Relaxed crystal structures

Pr3AlN (Pm-3m), relaxed in r2SCAN:
{"group": "Pm-3m", "cell": {"a": 5.045}, "sites": [["Pr", "3c", 0, 0.5, 0.5], ["Al", "1a", 0, 0, 0], ["N", "1b", 0.5, 0.5, 0.5]]}

Nd3InN (Pm-3m), relaxed in r2SCAN:
{"group": "Pm-3m", "cell": {"a": 5.027}, "sites": [["Nd", "3c", 0, 0.5, 0.5], ["In", "1a", 0, 0, 0], ["N", "1b", 0.5, 0.5, 0.5]]}

Sc3AlB (Pm-3m), relaxed in r2SCAN:
{"group": "Pm-3m", "cell": {"a": 4.644}, "sites": [["Sc", "3c", 0, 0.5, 0.5], ["Al", "1a", 0, 0, 0], ["B", "1b", 0.5, 0.5, 0.5]]}

Pr3TlN (Pm-3m), relaxed in r2SCAN:
{"group": "Pm-3m", "cell": {"a": 5.076}, "sites": [["Pr", "3c", 0, 0.5, 0.5], ["Tl", "1a", 0, 0, 0], ["N", "1b", 0.5, 0.5, 0.5]]}
